Relaxed structures from a DFT study of these cases:
- a 2-atom Al cluster on bare α-Al2O3(0001)
- a single Al adatom on bare α-Al2O3(0001)
- a 3-atom Al cluster on bare α-Al2O3(0001)
- a 4-atom Al cluster on bare α-Al2O3(0001)
- a 5-atom Al cluster on bare α-Al2O3(0001)
- a 6-atom Al cluster on bare α-Al2O3(0001)

They can include metastable forms and reference structures, such as a clean host or a free molecule. Learned potentials proposed many of the starting structures, and made any amorphous part.

A slab (Al58O84), relaxed in PBEsol with the first 35 atoms held:
142
Lattice="12.5758 0 0 -6.2879 10.891 0 0 0 25.3" pbc="T T F"
Al 0.001 0 2
Al 8.085 1.556 2
Al 3.594 3.112 2
Al -0.897 4.668 2
Al 7.187 6.224 2
Al 2.696 7.78 2
Al -1.796 9.336 2
O 11.002 0.59 2.137
O 1.299 1.069 2.137
O 3.871 1.453 2.137
O 6.511 2.146 2.137
O 9.383 2.625 2.137
O -0.621 3.009 2.137
O 2.019 3.702 2.137
O 4.892 4.181 2.137
O 7.464 4.565 2.137
O -2.472 5.258 2.137
O 0.401 5.737 2.137
O 2.972 6.121 2.137
O 5.612 6.814 2.137
O -4.091 7.293 2.137
O -1.519 7.677 2.137
O 1.121 8.369 2.137
O 3.994 8.848 2.137
O 6.565 9.233 2.137
O -3.37 9.925 2.137
O -0.498 10.404 2.137
O 2.074 10.789 2.137
Al 5.39 1.038 3.002
Al 0.899 2.593 3.002
Al 8.984 4.149 3.002
Al 4.492 5.705 3.002
Al 0.001 7.261 3.002
Al -4.49 8.817 3.002
Al 3.594 10.373 3.002
Al 2.692 0.524 3.294
Al 10.775 2.07 3.298
Al 6.289 3.628 3.307
Al 1.805 5.179 3.297
Al -2.706 6.742 3.285
Al 5.396 8.299 3.301
Al 0.906 9.864 3.292
O 4.276 0.077 4.27
O 6.791 0.554 4.292
O 9.581 0.928 4.296
O -0.225 1.635 4.286
O 2.292 2.132 4.284
O 5.106 2.493 4.296
O 7.872 3.176 4.292
O 10.378 3.666 4.293
O 0.608 4.074 4.314
O 3.383 4.732 4.297
O 5.902 5.226 4.307
O 8.707 5.596 4.295
O -1.106 6.271 4.287
O 1.407 6.79 4.302
O 4.223 7.152 4.293
O 6.976 7.838 4.289
O -3.078 8.33 4.276
O -0.292 8.71 4.267
O 2.461 9.375 4.318
O 4.976 9.896 4.284
O -4.781 10.271 4.281
Al -1.81 9.366 5.13
Al 12.563 0.007 5.179
Al 8.077 1.558 5.208
Al 3.595 3.11 5.205
Al -0.928 4.642 5.201
Al 7.201 6.222 5.212
Al 2.743 7.754 5.21
Al -0.011 7.271 5.459
Al 5.398 1.05 5.643
Al 0.904 2.609 5.607
Al 8.966 4.138 5.608
Al 4.527 5.692 5.626
Al -4.517 8.823 5.626
Al 3.578 10.368 5.618
O 6.529 9.451 6.447
O -3.168 9.807 6.429
O 8.352 0.09 6.522
O 11.156 0.491 6.492
O 1.103 0.989 6.464
O 3.858 1.654 6.476
O 6.709 2.042 6.485
O 9.202 2.539 6.516
O -0.604 3.26 6.508
O 2.199 3.598 6.516
O 4.726 4.072 6.524
O 7.496 4.77 6.536
O -2.281 5.149 6.508
O 3.013 6.326 6.497
O 5.813 6.71 6.532
O 8.313 7.188 6.467
O -1.469 7.838 6.485
O 3.782 8.742 6.519
O -0.683 10.279 6.463
O 0.215 5.761 6.601
O 1.176 8.209 6.589
Al -2.732 6.741 7.429
Al 2.677 0.507 7.465
Al 10.762 2.075 7.512
Al 6.288 3.598 7.551
Al 1.884 5.155 7.568
Al 5.47 8.311 7.557
Al 0.862 9.899 7.571
Al -1.821 9.378 7.665
Al 8.02 1.534 7.824
Al 3.649 3.046 7.821
Al 7.214 6.277 7.838
Al 2.772 7.771 7.847
Al 6.288 10.881 7.758
Al -0.898 4.678 7.852
Al 0.136 7.221 7.956
O -4.758 10.44 8.517
O -0.412 1.521 8.637
O 1.626 6.651 8.628
O -2.903 8.224 8.608
O -0.362 8.792 8.636
O -2.205 10.826 8.645
O 6.876 0.437 8.675
O 9.579 1.156 8.668
O 2.48 1.968 8.662
O 5.146 2.604 8.67
O 7.672 3.062 8.696
O -2.014 3.573 8.687
O 0.638 4.251 8.67
O 3.246 4.59 8.693
O 6.119 5.114 8.694
O 8.762 5.827 8.664
O -1.25 6.327 8.671
O 4.288 7.359 8.698
O 6.901 7.83 8.682
O 2.274 9.3 8.667
O 5.162 9.792 8.659
Al 0.905 2.577 8.788
Al 8.965 4.142 8.751
Al 4.533 5.684 8.844
Al 3.579 10.383 8.796
Al 5.356 1.002 9.382
Al -4.45 8.936 9.358
Al -1.578 7.86 9.996
Al -2.609 10.354 10.736

A slab (Al58O84), relaxed in rev-vdW-DF2 with the first 35 atoms held:
142
Lattice="12.5758 0 0 -6.2879 10.891 0 0 0 25.3" pbc="T T F"
Al 0.001 0 2
Al 8.085 1.556 2
Al 3.594 3.112 2
Al -0.897 4.668 2
Al 7.187 6.224 2
Al 2.696 7.78 2
Al -1.796 9.336 2
O 11.002 0.59 2.137
O 1.299 1.069 2.137
O 3.871 1.453 2.137
O 6.511 2.146 2.137
O 9.383 2.625 2.137
O -0.621 3.009 2.137
O 2.019 3.702 2.137
O 4.892 4.181 2.137
O 7.464 4.565 2.137
O -2.472 5.258 2.137
O 0.401 5.737 2.137
O 2.972 6.121 2.137
O 5.612 6.814 2.137
O -4.091 7.293 2.137
O -1.519 7.677 2.137
O 1.121 8.369 2.137
O 3.994 8.848 2.137
O 6.565 9.233 2.137
O -3.37 9.925 2.137
O -0.498 10.404 2.137
O 2.074 10.789 2.137
Al 5.39 1.038 3.002
Al 0.899 2.593 3.002
Al 8.984 4.149 3.002
Al 4.492 5.705 3.002
Al 0.001 7.261 3.002
Al -4.49 8.817 3.002
Al 3.594 10.373 3.002
Al 2.692 0.524 3.302
Al 10.775 2.07 3.306
Al 6.289 3.629 3.314
Al 1.805 5.179 3.305
Al -2.706 6.742 3.293
Al 5.396 8.299 3.308
Al 0.906 9.864 3.3
O 4.274 0.075 4.281
O 6.791 0.553 4.303
O 9.582 0.927 4.304
O -0.225 1.635 4.296
O 2.294 2.131 4.294
O 5.106 2.493 4.305
O 7.871 3.175 4.302
O 10.378 3.664 4.302
O 0.607 4.076 4.327
O 3.382 4.733 4.305
O 5.902 5.226 4.315
O 8.706 5.598 4.304
O -1.107 6.272 4.298
O 1.408 6.79 4.313
O 4.224 7.154 4.301
O 6.976 7.838 4.299
O -3.076 8.331 4.288
O -0.292 8.712 4.28
O 2.459 9.373 4.329
O 4.978 9.895 4.295
O -4.78 10.272 4.291
Al -1.81 9.366 5.149
Al 12.564 0.008 5.191
Al 8.079 1.556 5.22
Al 3.596 3.112 5.217
Al -0.932 4.641 5.212
Al 7.199 6.222 5.222
Al 2.746 7.753 5.221
Al -0.01 7.272 5.475
Al 0.904 2.61 5.627
Al 8.964 4.137 5.631
Al 4.528 5.692 5.644
Al -4.517 8.823 5.64
Al 3.579 10.368 5.638
Al 5.398 1.051 5.658
O 8.35 0.09 6.539
O 11.16 0.494 6.511
O 1.106 0.987 6.481
O 3.858 1.652 6.499
O 6.708 2.043 6.506
O 9.204 2.532 6.532
O -0.608 3.261 6.526
O 2.202 3.602 6.533
O 4.727 4.071 6.538
O 7.487 4.773 6.548
O -2.281 5.151 6.524
O 3.011 6.327 6.514
O 5.813 6.713 6.546
O 8.315 7.189 6.489
O -1.471 7.839 6.505
O 3.785 8.738 6.538
O 6.531 9.45 6.468
O -3.171 9.807 6.456
O -0.684 10.283 6.489
O 0.22 5.763 6.623
O 1.174 8.214 6.613
Al 2.675 0.508 7.487
Al 10.763 2.075 7.529
Al -2.732 6.74 7.452
Al 6.289 3.604 7.565
Al 1.886 5.156 7.586
Al 5.468 8.31 7.574
Al 0.866 9.902 7.592
Al -1.822 9.379 7.699
Al 8.028 1.537 7.843
Al 3.649 3.05 7.842
Al 6.289 10.885 7.781
Al -0.899 4.675 7.872
Al 7.21 6.272 7.857
Al 2.776 7.772 7.871
Al 0.138 7.223 7.986
O -4.758 10.44 8.547
O -2.901 8.225 8.65
O 6.883 0.442 8.703
O 9.582 1.151 8.699
O -0.406 1.526 8.668
O 2.478 1.974 8.692
O 5.148 2.61 8.694
O 7.681 3.067 8.722
O -2.015 3.575 8.721
O 0.638 4.247 8.698
O 3.252 4.593 8.722
O 6.113 5.117 8.725
O 8.756 5.821 8.695
O -1.249 6.321 8.691
O 1.629 6.652 8.656
O 4.287 7.354 8.73
O 6.898 7.825 8.706
O -0.362 8.793 8.666
O 2.282 9.303 8.699
O 5.161 9.796 8.688
O -2.201 10.83 8.685
Al 0.906 2.578 8.886
Al 8.97 4.145 8.876
Al 4.532 5.685 8.942
Al 3.582 10.383 8.896
Al 5.365 1.012 9.411
Al -4.458 8.932 9.39
Al -1.571 7.838 10.053
Al -2.625 10.38 10.78

A slab (Al58O84), relaxed in PBEsol with the first 35 atoms held:
142
Lattice="12.5758 0 0 -6.2879 10.891 0 0 0 25.3" pbc="T T F"
Al 0.001 0 2
Al 8.085 1.556 2
Al 3.594 3.112 2
Al -0.897 4.668 2
Al 7.187 6.224 2
Al 2.696 7.78 2
Al -1.796 9.336 2
O 11.002 0.59 2.137
O 1.299 1.069 2.137
O 3.871 1.453 2.137
O 6.511 2.146 2.137
O 9.383 2.625 2.137
O -0.621 3.009 2.137
O 2.019 3.702 2.137
O 4.892 4.181 2.137
O 7.464 4.565 2.137
O -2.472 5.258 2.137
O 0.401 5.737 2.137
O 2.972 6.121 2.137
O 5.612 6.814 2.137
O -4.091 7.293 2.137
O -1.519 7.677 2.137
O 1.121 8.369 2.137
O 3.994 8.848 2.137
O 6.565 9.233 2.137
O -3.37 9.925 2.137
O -0.498 10.404 2.137
O 2.074 10.789 2.137
Al 5.39 1.038 3.002
Al 0.899 2.593 3.002
Al 8.984 4.149 3.002
Al 4.492 5.705 3.002
Al 0.001 7.261 3.002
Al -4.49 8.817 3.002
Al 3.594 10.373 3.002
Al 2.701 0.524 3.284
Al 10.777 2.081 3.299
Al 6.291 3.629 3.294
Al 1.794 5.188 3.297
Al -2.692 6.734 3.296
Al 5.383 8.295 3.296
Al 0.903 9.854 3.3
O 4.273 0.044 4.289
O 6.8 0.553 4.297
O 9.604 0.927 4.307
O -0.226 1.63 4.282
O 2.292 2.111 4.271
O 5.113 2.485 4.267
O 7.876 3.182 4.29
O 10.377 3.68 4.286
O 0.608 4.05 4.292
O 3.375 4.739 4.275
O 5.889 5.226 4.283
O 8.69 5.622 4.309
O -1.115 6.288 4.293
O 1.402 6.783 4.296
O 4.205 7.162 4.295
O 6.97 7.839 4.299
O -3.087 8.339 4.285
O -0.271 8.708 4.286
O 2.489 9.398 4.304
O 5.013 9.884 4.32
O -4.79 10.261 4.289
Al 3.597 3.119 5.139
Al -0.011 0.038 5.181
Al 8.097 1.568 5.208
Al -0.909 4.669 5.204
Al 7.159 6.204 5.209
Al 2.695 7.774 5.206
Al -1.761 9.316 5.183
Al -4.493 8.801 5.498
Al 5.427 1.033 5.614
Al 0.882 2.627 5.623
Al 8.988 4.149 5.613
Al 4.48 5.704 5.615
Al 0.015 7.248 5.614
Al 3.588 10.367 5.626
O 1.1 0.951 6.435
O 3.875 1.664 6.393
O 8.363 0.097 6.533
O 11.202 0.459 6.516
O 6.713 2.042 6.465
O 9.208 2.534 6.518
O -0.638 3.223 6.477
O 2.215 3.583 6.464
O 4.711 4.073 6.455
O 7.472 4.787 6.505
O -2.303 5.151 6.511
O 0.22 5.63 6.511
O 2.971 6.323 6.504
O 5.783 6.694 6.493
O -1.499 7.881 6.491
O 1.29 8.26 6.522
O 3.821 8.75 6.531
O -3.242 9.79 6.488
O -0.711 10.293 6.502
O 8.302 7.28 6.563
O 6.696 9.393 6.635
Al 2.707 0.558 7.222
Al 10.807 2.086 7.544
Al 6.271 3.601 7.489
Al 1.787 5.142 7.521
Al -2.665 6.727 7.543
Al 5.367 8.261 7.575
Al 0.871 9.879 7.558
Al 3.6 3.096 7.704
Al 0.004 0.057 7.833
Al 8.043 1.544 7.819
Al -0.862 4.627 7.812
Al 7.151 6.189 7.834
Al 2.677 7.765 7.801
Al -1.775 9.333 7.795
Al -4.53 8.753 8.133
O 2.453 1.922 8.546
O 5.097 2.648 8.547
O 4.055 0.014 8.623
O 0.652 4.181 8.648
O 3.188 4.578 8.645
O -2.939 8.251 8.603
O 6.867 0.476 8.69
O 9.601 1.145 8.669
O -0.325 1.58 8.67
O 7.66 3.08 8.667
O -2.006 3.55 8.688
O 6.033 5.075 8.667
O 8.704 5.802 8.655
O -1.289 6.168 8.676
O 1.582 6.638 8.678
O 4.188 7.334 8.697
O 6.766 7.726 8.661
O -0.286 8.919 8.696
O 2.278 9.299 8.684
O 5.184 9.794 8.676
O -4.688 10.46 8.656
Al 8.983 4.136 8.768
Al 0.007 7.248 8.804
Al 3.591 10.369 8.795
Al 4.463 5.667 8.909
Al 5.348 1.113 9.309
Al 0.949 2.61 9.357
Al 2.692 0.474 9.879
Al 3.31 2.676 11.138

A slab (Al58O84), relaxed in rev-vdW-DF2 with the first 35 atoms held:
142
Lattice="12.5758 0 0 -6.2879 10.891 0 0 0 25.3" pbc="T T F"
Al 0.001 0 2
Al 8.085 1.556 2
Al 3.594 3.112 2
Al -0.897 4.668 2
Al 7.187 6.224 2
Al 2.696 7.78 2
Al -1.796 9.336 2
O 11.002 0.59 2.137
O 1.299 1.069 2.137
O 3.871 1.453 2.137
O 6.511 2.146 2.137
O 9.383 2.625 2.137
O -0.621 3.009 2.137
O 2.019 3.702 2.137
O 4.892 4.181 2.137
O 7.464 4.565 2.137
O -2.472 5.258 2.137
O 0.401 5.737 2.137
O 2.972 6.121 2.137
O 5.612 6.814 2.137
O -4.091 7.293 2.137
O -1.519 7.677 2.137
O 1.121 8.369 2.137
O 3.994 8.848 2.137
O 6.565 9.233 2.137
O -3.37 9.925 2.137
O -0.498 10.404 2.137
O 2.074 10.789 2.137
Al 5.39 1.038 3.002
Al 0.899 2.593 3.002
Al 8.984 4.149 3.002
Al 4.492 5.705 3.002
Al 0.001 7.261 3.002
Al -4.49 8.817 3.002
Al 3.594 10.373 3.002
Al 2.701 0.524 3.292
Al 10.777 2.081 3.306
Al 6.291 3.629 3.302
Al 1.794 5.188 3.304
Al -2.692 6.734 3.305
Al 5.384 8.295 3.305
Al 0.903 9.854 3.307
O 4.272 0.044 4.3
O 6.8 0.552 4.306
O 9.605 0.928 4.314
O -0.226 1.63 4.29
O 2.295 2.111 4.282
O 5.112 2.486 4.277
O 7.875 3.181 4.299
O 10.378 3.68 4.296
O 0.608 4.051 4.301
O 3.373 4.737 4.286
O 5.889 5.225 4.293
O 8.689 5.622 4.319
O -1.115 6.289 4.301
O 1.403 6.783 4.306
O 4.205 7.161 4.304
O 6.969 7.839 4.311
O -3.087 8.339 4.297
O -0.272 8.71 4.296
O 2.489 9.397 4.312
O 5.016 9.882 4.329
O -4.791 10.262 4.302
Al -0.012 0.041 5.192
Al 8.099 1.566 5.218
Al 3.598 3.118 5.154
Al -0.909 4.672 5.214
Al 7.158 6.203 5.22
Al 2.696 7.774 5.216
Al -1.762 9.316 5.196
Al -4.493 8.8 5.52
Al 5.427 1.033 5.628
Al 0.882 2.628 5.636
Al 8.987 4.149 5.634
Al 4.478 5.703 5.633
Al 0.015 7.249 5.634
Al 3.589 10.364 5.645
O 3.876 1.663 6.416
O 8.362 0.096 6.545
O 11.204 0.459 6.531
O 1.101 0.953 6.454
O 6.712 2.042 6.486
O 9.21 2.527 6.532
O -0.639 3.221 6.496
O 2.212 3.583 6.488
O 4.711 4.071 6.477
O 7.467 4.785 6.523
O -2.301 5.156 6.526
O 0.222 5.629 6.525
O 2.967 6.32 6.523
O 5.782 6.694 6.512
O -1.502 7.883 6.507
O 1.293 8.264 6.538
O 3.825 8.744 6.545
O -3.241 9.796 6.509
O -0.708 10.295 6.524
O 8.304 7.274 6.583
O 6.694 9.39 6.663
Al 2.706 0.562 7.244
Al 6.27 3.599 7.51
Al 1.786 5.145 7.54
Al 10.803 2.086 7.557
Al -2.665 6.727 7.557
Al 5.363 8.258 7.592
Al 0.878 9.876 7.57
Al 3.599 3.096 7.733
Al 8.05 1.544 7.835
Al -0.866 4.631 7.829
Al 2.676 7.764 7.821
Al -1.774 9.336 7.818
Al -0.001 0.056 7.854
Al 7.15 6.183 7.854
Al -4.535 8.755 8.19
O 2.446 1.926 8.582
O 5.097 2.642 8.582
O -2.939 8.252 8.63
O 4.06 0.017 8.66
O 6.88 0.472 8.71
O 9.602 1.139 8.698
O -0.331 1.579 8.692
O 7.668 3.078 8.696
O -2.013 3.554 8.711
O 0.647 4.185 8.672
O 3.191 4.581 8.678
O 6.029 5.075 8.698
O 8.703 5.796 8.684
O -1.287 6.172 8.704
O 1.575 6.645 8.707
O 4.185 7.328 8.724
O 6.762 7.719 8.69
O -0.285 8.916 8.723
O 2.286 9.3 8.712
O 5.179 9.795 8.708
O -4.692 10.463 8.694
Al 8.981 4.136 8.879
Al 0.004 7.249 8.903
Al 3.592 10.369 8.899
Al 4.464 5.667 8.982
Al 5.368 1.105 9.34
Al 0.932 2.615 9.386
Al 2.697 0.486 9.917
Al 3.309 2.696 11.239

A slab (Al59O84, net moment 1 μB), relaxed in r2SCAN+rVV10 with the first 35 atoms held:
143
Lattice="12.5758 0 0 -6.2879 10.891 0 0 0 25.3" pbc="T T F"
Al 0.001 0 2
Al 8.085 1.556 2
Al 3.594 3.112 2
Al -0.897 4.668 2
Al 7.187 6.224 2
Al 2.696 7.78 2
Al -1.796 9.336 2
O 11.002 0.59 2.137
O 1.299 1.069 2.137
O 3.871 1.453 2.137
O 6.511 2.146 2.137
O 9.383 2.625 2.137
O -0.621 3.009 2.137
O 2.019 3.702 2.137
O 4.892 4.181 2.137
O 7.464 4.565 2.137
O -2.472 5.258 2.137
O 0.401 5.737 2.137
O 2.972 6.121 2.137
O 5.612 6.814 2.137
O -4.091 7.293 2.137
O -1.519 7.677 2.137
O 1.121 8.369 2.137
O 3.994 8.848 2.137
O 6.565 9.233 2.137
O -3.37 9.925 2.137
O -0.498 10.404 2.137
O 2.074 10.789 2.137
Al 5.39 1.038 3.002
Al 0.899 2.593 3.002
Al 8.984 4.149 3.002
Al 4.492 5.705 3.002
Al 0.001 7.261 3.002
Al -4.49 8.817 3.002
Al 3.594 10.373 3.002
Al 2.694 0.522 3.278
Al 10.783 2.069 3.285
Al 6.283 3.627 3.281
Al 1.8 5.186 3.287
Al -2.689 6.745 3.272
Al 5.385 8.303 3.284
Al 0.902 9.854 3.284
O 4.276 0.061 4.265
O 6.79 0.556 4.28
O 9.586 0.952 4.303
O -0.22 1.622 4.277
O 2.297 2.119 4.274
O 5.109 2.494 4.27
O 7.875 3.174 4.287
O 10.383 3.68 4.274
O 0.622 4.049 4.281
O 3.389 4.735 4.283
O 5.912 5.22 4.301
O 8.682 5.596 4.28
O -1.115 6.269 4.292
O 1.406 6.777 4.296
O 4.21 7.152 4.296
O 6.959 7.852 4.275
O -3.093 8.333 4.266
O -0.276 8.706 4.265
O 2.485 9.402 4.286
O 4.988 9.9 4.281
O -4.785 10.265 4.278
Al -1.782 9.335 5.127
Al 12.558 0.007 5.178
Al 8.063 1.545 5.205
Al 3.597 3.114 5.164
Al -0.87 4.647 5.184
Al 7.171 6.253 5.164
Al 2.705 7.788 5.196
Al 8.984 4.134 5.487
Al 5.407 1.036 5.607
Al 0.902 2.6 5.62
Al 4.484 5.697 5.613
Al 0.038 7.25 5.608
Al -4.523 8.836 5.591
Al 3.592 10.378 5.609
O 1.117 0.939 6.436
O 3.869 1.662 6.41
O 8.279 7.179 6.41
O -1.513 7.886 6.405
O -3.188 9.797 6.437
O 8.364 0.119 6.495
O 11.178 0.485 6.486
O 6.701 2.033 6.453
O -0.618 3.232 6.453
O 2.212 3.585 6.481
O 4.722 4.077 6.488
O -2.347 5.131 6.486
O 0.186 5.629 6.521
O 2.973 6.318 6.512
O 5.812 6.684 6.485
O 1.31 8.264 6.473
O 3.82 8.755 6.498
O 6.574 9.459 6.491
O -0.705 10.288 6.457
O 9.204 2.624 6.553
O 7.59 4.731 6.609
Al 2.706 0.516 7.25
Al -2.705 6.782 7.185
Al 10.826 2.067 7.53
Al 6.253 3.566 7.548
Al 1.784 5.154 7.542
Al 5.412 8.314 7.512
Al 0.867 9.85 7.496
Al 3.585 3.084 7.749
Al -1.805 9.345 7.708
Al 0.035 0.003 7.784
Al 8.023 1.513 7.831
Al -0.841 4.622 7.807
Al 7.173 6.259 7.792
Al 2.67 7.766 7.783
Al 8.948 4.084 8.11
O -2.956 8.158 8.523
O 6.868 0.424 8.632
O 9.599 1.121 8.621
O -0.34 1.544 8.595
O 2.434 1.917 8.554
O 5.081 2.614 8.594
O 7.665 3.065 8.626
O -2.045 3.585 8.586
O 6.068 5.121 8.638
O 8.788 5.801 8.616
O 4.216 7.352 8.635
O 6.847 7.794 8.611
O -0.319 8.882 8.576
O 2.283 9.303 8.641
O -2.253 10.888 8.596
O 0.645 4.173 8.667
O 3.199 4.604 8.65
O -1.323 6.224 8.67
O 1.519 6.675 8.663
O 5.187 9.793 8.652
O -4.692 10.448 8.699
Al 4.486 5.69 8.824
Al 3.598 10.361 8.808
Al 0.001 7.306 9.146
Al 5.369 1.033 9.268
Al 0.897 2.554 9.295
Al -4.494 8.773 9.36
Al -2.728 6.731 9.836
Al 2.678 0.594 9.971
Al -2.464 8.939 11.333

A slab (Al59O84, net moment 1 μB), relaxed in r2SCAN+rVV10 with the first 35 atoms held:
143
Lattice="12.5758 0 0 -6.2879 10.891 0 0 0 25.3" pbc="T T F"
Al 0.001 0 2
Al 8.085 1.556 2
Al 3.594 3.112 2
Al -0.897 4.668 2
Al 7.187 6.224 2
Al 2.696 7.78 2
Al -1.796 9.336 2
O 11.002 0.59 2.137
O 1.299 1.069 2.137
O 3.871 1.453 2.137
O 6.511 2.146 2.137
O 9.383 2.625 2.137
O -0.621 3.009 2.137
O 2.019 3.702 2.137
O 4.892 4.181 2.137
O 7.464 4.565 2.137
O -2.472 5.258 2.137
O 0.401 5.737 2.137
O 2.972 6.121 2.137
O 5.612 6.814 2.137
O -4.091 7.293 2.137
O -1.519 7.677 2.137
O 1.121 8.369 2.137
O 3.994 8.848 2.137
O 6.565 9.233 2.137
O -3.37 9.925 2.137
O -0.498 10.404 2.137
O 2.074 10.789 2.137
Al 5.39 1.038 3.002
Al 0.899 2.593 3.002
Al 8.984 4.149 3.002
Al 4.492 5.705 3.002
Al 0.001 7.261 3.002
Al -4.49 8.817 3.002
Al 3.594 10.373 3.002
Al 2.706 0.519 3.281
Al 10.778 2.083 3.287
Al 6.288 3.626 3.28
Al 1.792 5.185 3.289
Al -2.689 6.744 3.283
Al 5.39 8.293 3.272
Al 0.891 9.856 3.288
O 4.286 0.066 4.273
O 6.811 0.558 4.293
O 9.599 0.935 4.299
O -0.243 1.606 4.31
O 2.28 2.111 4.282
O 5.101 2.484 4.275
O 7.877 3.176 4.272
O 10.385 3.668 4.293
O 0.594 4.035 4.299
O 3.364 4.732 4.285
O 5.884 5.229 4.257
O 8.706 5.601 4.26
O -1.109 6.285 4.282
O 1.398 6.771 4.284
O 4.188 7.169 4.29
O 6.968 7.853 4.258
O -3.082 8.343 4.277
O -0.28 8.706 4.276
O 2.488 9.392 4.288
O 4.995 9.914 4.294
O -4.76 10.272 4.265
Al 7.197 6.224 5.106
Al 8.086 1.583 5.19
Al 3.579 3.091 5.166
Al -0.908 4.68 5.205
Al 2.658 7.761 5.194
Al -1.778 9.341 5.181
Al -6.234 10.883 5.154
Al 3.579 10.38 5.512
Al 5.386 1.02 5.623
Al 0.866 2.608 5.616
Al 9.004 4.154 5.614
Al 4.463 5.692 5.591
Al -0.012 7.254 5.603
Al -4.44 8.82 5.597
O 4.691 4.062 6.421
O 7.453 4.772 6.406
O 5.792 6.702 6.394
O 8.286 7.185 6.423
O 6.573 9.473 6.405
O -3.174 9.836 6.45
O 8.427 0.07 6.525
O 1.064 0.974 6.481
O 3.865 1.671 6.472
O 6.709 2.05 6.452
O 9.162 2.542 6.514
O -0.655 3.207 6.536
O 2.177 3.594 6.489
O -2.287 5.166 6.468
O 0.217 5.642 6.508
O 3.002 6.361 6.516
O -1.52 7.881 6.484
O 1.299 8.238 6.48
O 3.832 8.777 6.503
O -0.674 10.279 6.45
O 11.046 0.382 6.677
Al 5.453 8.288 7.192
Al 6.264 3.655 7.294
Al 2.724 0.506 7.499
Al 1.805 5.179 7.517
Al -2.718 6.763 7.482
Al 0.877 9.839 7.501
Al 10.706 2.147 7.611
Al 7.196 6.214 7.649
Al 3.598 3.111 7.75
Al 0.031 0.006 7.792
Al 8.038 1.584 7.808
Al -0.955 4.679 7.806
Al 2.728 7.744 7.827
Al -1.817 9.345 7.769
Al 3.6 10.432 8.195
O 6.902 0.446 8.549
O 6.035 5.129 8.492
O 8.669 5.811 8.544
O 6.785 7.804 8.485
O 2.473 2.011 8.625
O 5.171 2.675 8.582
O 3.238 4.645 8.607
O -1.321 6.215 8.649
O -2.976 8.248 8.605
O -0.288 8.909 8.636
O 2.348 9.31 8.574
O -4.752 10.442 8.581
O -2.178 10.872 8.625
O 9.554 1.162 8.661
O -0.411 1.526 8.666
O 7.612 3.121 8.744
O 10.435 3.638 8.704
O 0.595 4.251 8.652
O 1.586 6.665 8.673
O 5.162 9.679 8.66
Al 0.897 2.596 8.817
Al 0 7.255 8.796
O 4.302 7.321 8.768
Al 5.396 0.938 9.248
Al 8.899 4.262 9.244
Al -4.469 8.854 9.208
Al 4.515 5.585 9.303
Al 5.586 8.214 9.857
Al 6.204 3.128 10.13
Al 6.602 5.566 10.922
